Relaxed surfaces of ZnMn3Te4 (P-43m)

Miller indices refer to the conventional cell with roughly a = 6.2 Å. A slab's termination, or an adsorbate's site, needn't be the most stable one. Unless it was free, the lattice is the bulk crystal's, which may come from another functional.

A (110) slab (18 Mn, 24 Te and 6 Zn atoms), relaxed in r2SCAN+rVV10 with the first 16 atoms held:
48
Lattice="8.8026 0 0 0 12.4688 0 0 0 25.3263" pbc="T T F"
Zn 0 0 11.542
Mn 4.401 0 11.542
Te 2.159 1.534 11.541
Te 6.644 1.534 11.544
Zn 0 6.234 11.542
Mn 4.401 6.234 11.542
Te 2.159 7.768 11.541
Te 6.644 7.768 11.544
Mn 2.201 3.127 13.743
Mn 6.602 3.107 13.743
Te 0.001 4.701 13.701
Mn 6.602 9.342 13.743
Mn 2.201 9.361 13.743
Te 0.001 10.935 13.701
Te 4.4 4.701 13.785
Te 4.4 10.935 13.785
Te 2.267 1.669 6.926
Te 6.546 1.67 6.945
Te 2.267 7.903 6.926
Te 6.546 7.905 6.945
Zn 4.406 0.489 7.746
Zn 4.406 6.723 7.746
Mn 0.017 0.528 7.769
Mn 0.017 6.763 7.769
Mn 2.191 3.032 9.247
Mn 2.191 9.267 9.247
Mn 6.592 3.069 9.261
Te 4.391 4.663 9.332
Mn 6.592 9.303 9.261
Te 4.391 10.898 9.332
Te 8.8 4.647 9.421
Te 8.8 10.882 9.421
Te 2.232 1.491 15.905
Te 6.572 1.493 15.903
Te 2.232 7.726 15.905
Te 6.572 7.727 15.903
Zn 4.4 6.186 16.016
Mn 8.799 6.158 16.03
Zn 4.4 12.421 16.016
Mn 8.799 12.392 16.03
Mn 6.607 3.703 17.422
Mn 6.607 9.937 17.422
Mn 2.226 3.629 17.503
Mn 2.226 9.864 17.503
Te 4.41 4.923 18.299
Te 4.41 11.157 18.299
Te 0.007 4.824 18.368
Te 0.007 11.058 18.368

A (100) slab (6 Mn, 8 Te and 2 Zn atoms), relaxed in r2SCAN+rVV10:
16
Lattice="6.2244 0 0 0 6.2244 0 0 0 26.7293" pbc="T T F"
Te 1.619 1.5 8.645
Te 4.605 4.725 8.645
Mn 0 3.112 9.944
Zn 0 0 10.026
Mn 3.112 3.112 10.179
Te 4.718 1.534 11.782
Te 1.507 4.69 11.782
Mn 3.112 0 13.357
Mn 0 3.112 13.375
Te 1.534 1.507 14.949
Te 4.69 4.718 14.949
Mn 3.112 3.112 16.553
Zn 0 0 16.706
Mn 3.112 0 16.788
Te 4.725 1.619 18.087
Te 1.499 4.605 18.087

A (111) slab (18 Mn, 24 Te and 6 Zn atoms), relaxed in r2SCAN+rVV10 with the first 16 atoms held:
48
Lattice="8.8026 0 0 0 15.2629 0 0 0 22.4244" pbc="T T F"
Mn 2.201 1.285 10.747
Mn 6.602 1.269 10.736
Zn 0 5.093 10.741
Mn 4.401 5.093 10.741
Mn 2.201 8.901 10.736
Mn 6.602 8.917 10.747
Mn 0 12.725 10.741
Zn 4.401 12.725 10.741
Te 0.001 2.595 11.62
Te 2.159 6.347 11.625
Te 6.644 6.345 11.627
Te 4.402 10.227 11.62
Te 2.243 13.977 11.627
Te 6.56 13.978 11.625
Te 4.4 2.547 11.689
Te 8.801 10.178 11.689
Te 2.274 1.216 8.029
Te 6.595 1.283 8.028
Te 4.356 4.985 8.024
Te 8.737 5.045 8.007
Te 6.676 8.848 8.029
Te 2.194 8.915 8.029
Te 8.757 12.617 8.024
Te 4.335 12.677 8.007
Zn 4.416 7.573 8.435
Zn 0.014 15.204 8.435
Mn 2.067 3.73 9.104
Mn 6.468 11.362 9.105
Mn 6.583 3.821 9.222
Mn 0.112 7.522 9.173
Mn 2.182 11.452 9.222
Mn 4.513 15.153 9.173
Mn 8.766 2.578 14.489
Mn 2.125 6.334 14.498
Mn 6.638 6.286 14.451
Mn 4.364 10.21 14.489
Mn 2.236 13.917 14.45
Mn 6.525 13.965 14.498
Zn 4.371 2.489 14.694
Zn 8.771 10.12 14.694
Te 4.394 7.614 14.958
Te 8.794 15.245 14.958
Te 4.358 -0.001 15.312
Te 2.204 3.798 15.269
Te 6.543 3.77 15.304
Te 8.761 7.629 15.312
Te 2.141 11.401 15.304
Te 6.605 11.43 15.269

A (111) slab (18 Mn, 24 Te and 6 Zn atoms), relaxed in r2SCAN+rVV10 with the first 16 atoms held:
48
Lattice="8.8026 0 0 0 15.2629 0 0 0 22.4244" pbc="T T F"
Mn 2.201 1.285 10.747
Mn 6.602 1.269 10.736
Zn 0 5.093 10.741
Mn 4.401 5.093 10.741
Mn 2.201 8.901 10.736
Mn 6.602 8.917 10.747
Mn 0 12.725 10.741
Zn 4.401 12.725 10.741
Te 0.001 2.595 11.62
Te 2.159 6.347 11.625
Te 6.644 6.345 11.627
Te 4.402 10.227 11.62
Te 2.243 13.977 11.627
Te 6.56 13.978 11.625
Te 4.4 2.547 11.689
Te 8.801 10.178 11.689
Te 2.273 1.233 8.024
Te 6.585 1.302 8.02
Te 4.353 5.005 8.016
Te 8.733 5.053 8.004
Te 2.184 8.933 8.02
Te 6.674 8.865 8.024
Te 8.754 12.637 8.016
Te 4.331 12.684 8.004
Zn 4.409 7.595 8.348
Zn 0.008 15.227 8.348
Mn 2.066 3.75 9.114
Mn 6.467 11.381 9.115
Mn 6.577 3.84 9.233
Mn 0.111 7.525 9.178
Mn 2.176 11.471 9.233
Mn 4.513 15.156 9.178
Mn 8.787 2.586 14.494
Mn 2.106 6.335 14.5
Mn 6.643 6.29 14.463
Mn 4.385 10.217 14.494
Mn 2.241 13.921 14.463
Mn 6.506 13.967 14.5
Zn 4.378 2.517 14.716
Zn 8.779 10.148 14.716
Te 4.385 7.606 14.912
Te 8.785 15.237 14.912
Te 4.355 0.013 15.311
Te 2.213 3.801 15.286
Te 6.559 3.773 15.296
Te 8.757 7.644 15.312
Te 2.157 11.404 15.296
Te 6.614 11.432 15.287

A (221) slab (18 Mn, 24 Te and 6 Zn atoms), relaxed in r2SCAN+rVV10 with the first 19 atoms held:
48
Lattice="8.8026 0 0 4.4013 13.2228 0 0 0 26.2601" pbc="T T F"
Te 4.4 3.686 10.819
Mn 4.401 11.758 11.29
Zn 8.803 11.758 11.29
Te 6.644 13.203 11.802
Te 10.961 13.204 11.8
Mn 6.602 8.077 12.325
Mn 11.003 8.095 12.331
Te 8.804 9.593 12.815
Te 4.4 9.565 12.895
Zn 4.401 4.414 13.365
Mn 8.803 4.414 13.365
Te 2.243 5.86 13.877
Te 6.56 5.86 13.875
Mn 2.201 0.733 14.4
Mn 6.602 0.751 14.406
Te 4.402 2.249 14.891
Te 8.801 2.221 14.97
Zn 4.401 10.293 15.441
Mn 8.803 10.293 15.441
Te 2.16 1.529 7.604
Te 6.669 1.522 7.574
Zn 8.818 0.208 8.133
Mn 4.432 0.281 8.305
Te 8.704 10.843 8.743
Te 4.355 10.878 8.71
Te 11.151 7.3 9.743
Te 6.568 7.363 9.696
Mn 10.914 9.987 10.055
Mn 2.212 2.236 10.203
Mn 6.571 2.194 10.167
Zn 8.836 6.207 10.205
Mn 6.51 10.094 10.237
Te 8.789 3.687 10.744
Mn 4.578 6.327 11.307
Te 6.563 11.741 15.869
Te 11.045 11.737 15.859
Mn 2.267 6.714 16.535
Mn 6.537 6.772 16.562
Te 8.802 8.122 16.916
Te 4.39 8.285 17.045
Mn 4.375 3.102 17.58
Zn 8.783 3.13 17.653
Mn 2.163 0.35 17.876
Mn 6.635 0.186 17.973
Te 6.601 4.56 18.043
Te 2.172 4.529 18.087
Te 4.394 0.926 19.176
Te 8.793 1.019 19.233

A (331) slab (48 Mn, 64 Te and 16 Zn atoms), relaxed in r2SCAN+rVV10 with the first 54 atoms held:
128
Lattice="8.8026 0 0 0 38.4281 0 0 0 24.6825" pbc="T T F"
Te 6.56 0.485 10.349
Te 0.001 10.15 10.32
Te 2.159 19.699 10.349
Te 4.402 29.364 10.32
Te 2.243 0.484 10.351
Te 4.4 10.131 10.402
Te 6.644 19.698 10.351
Te 8.801 29.345 10.402
Mn 0 5.06 11.426
Zn 4.401 5.06 11.426
Mn 2.201 14.677 11.429
Mn 6.602 14.658 11.424
Zn 0 24.275 11.426
Mn 4.401 24.275 11.426
Mn 2.201 33.872 11.424
Mn 6.602 33.891 11.429
Te 0.001 16.219 11.748
Te 4.402 35.433 11.748
Te 2.243 6.553 11.779
Te 6.56 6.553 11.777
Te 4.4 16.199 11.83
Te 2.159 25.768 11.777
Te 6.644 25.767 11.779
Te 8.801 35.413 11.83
Mn 2.201 1.513 12.852
Mn 6.602 1.531 12.857
Mn 0 11.129 12.855
Zn 4.401 11.129 12.855
Mn 2.201 20.746 12.857
Mn 6.602 20.727 12.852
Zn 0 30.343 12.855
Mn 4.401 30.343 12.855
Te 4.402 3.073 13.177
Te 2.243 12.622 13.207
Te 6.56 12.622 13.205
Te 0.001 22.287 13.177
Te 2.159 31.836 13.205
Te 6.644 31.836 13.207
Te 8.801 3.054 13.258
Te 4.4 22.268 13.258
Mn 2.201 7.581 14.28
Mn 6.602 7.6 14.285
Mn 0 17.198 14.283
Zn 4.401 17.198 14.283
Mn 2.201 26.814 14.285
Mn 6.602 26.795 14.28
Zn 0 36.412 14.283
Mn 4.401 36.412 14.283
Te 4.402 9.142 14.605
Te 2.243 18.69 14.635
Te 6.56 18.691 14.633
Te 0.001 28.356 14.605
Te 2.159 37.905 14.633
Te 6.644 37.904 14.635
Te 2.18 7.687 7.423
Te 6.692 7.674 7.408
Te 4.42 17.329 7.446
Te 2.29 26.888 7.408
Te 6.581 26.901 7.423
Te 0.019 36.543 7.446
Te 8.798 17.398 7.457
Te 4.397 36.612 7.457
Zn 0.041 6.417 8.079
Zn 4.442 25.631 8.079
Mn 4.451 6.519 8.255
Mn 2.177 16.169 8.329
Mn 0.05 25.733 8.255
Mn 6.579 35.383 8.329
Mn 6.616 16.301 8.517
Mn 2.215 35.515 8.517
Te 8.794 3.944 8.927
Te 2.364 13.551 8.92
Te 6.564 13.611 8.89
Te 4.393 23.158 8.927
Te 2.163 32.825 8.89
Te 6.765 32.765 8.92
Te 4.348 3.922 8.97
Te 8.749 23.136 8.97
Zn 0.05 12.566 9.467
Zn 4.451 31.78 9.467
Mn 2.21 8.621 9.948
Mn 6.588 8.584 9.929
Zn 0.004 18.222 9.941
Mn 2.187 27.799 9.929
Mn 6.612 27.835 9.948
Zn 4.406 37.436 9.941
Mn 4.407 18.23 9.964
Mn 0.006 37.444 9.964
Mn 2.143 3.203 10.425
Mn 6.555 3.159 10.355
Mn 2.154 22.373 10.355
Mn 6.544 22.417 10.425
Mn 4.546 12.808 10.593
Mn 0.145 32.022 10.593
Te 8.799 9.147 14.651
Te 4.397 28.361 14.651
Mn 4.383 4.188 15.83
Mn 2.279 13.775 15.792
Mn 6.562 13.846 15.798
Mn 8.784 23.402 15.83
Mn 6.68 32.989 15.792
Mn 2.16 33.06 15.798
Zn 8.773 4.347 16.042
Te 0.027 15.223 16.022
Zn 4.372 23.561 16.042
Te 4.428 34.437 16.022
Te 2.184 5.692 16.122
Te 6.582 5.71 16.143
Te 4.398 15.383 16.128
Te 2.181 24.924 16.143
Te 6.585 24.906 16.122
Te 8.799 34.597 16.128
Mn 2.162 1.431 16.491
Mn 6.563 20.645 16.491
Mn 6.623 1.319 16.584
Mn 4.391 10.92 16.633
Zn 8.801 10.879 16.631
Mn 2.222 20.533 16.584
Zn 4.4 30.093 16.631
Mn 8.792 30.134 16.633
Te 6.663 11.84 17.639
Te 2.262 31.055 17.639
Te 4.38 2.21 17.669
Te 8.792 2.325 17.701
Te 2.138 11.816 17.666
Te 8.781 21.424 17.669
Te 4.391 21.539 17.701
Te 6.539 31.03 17.666
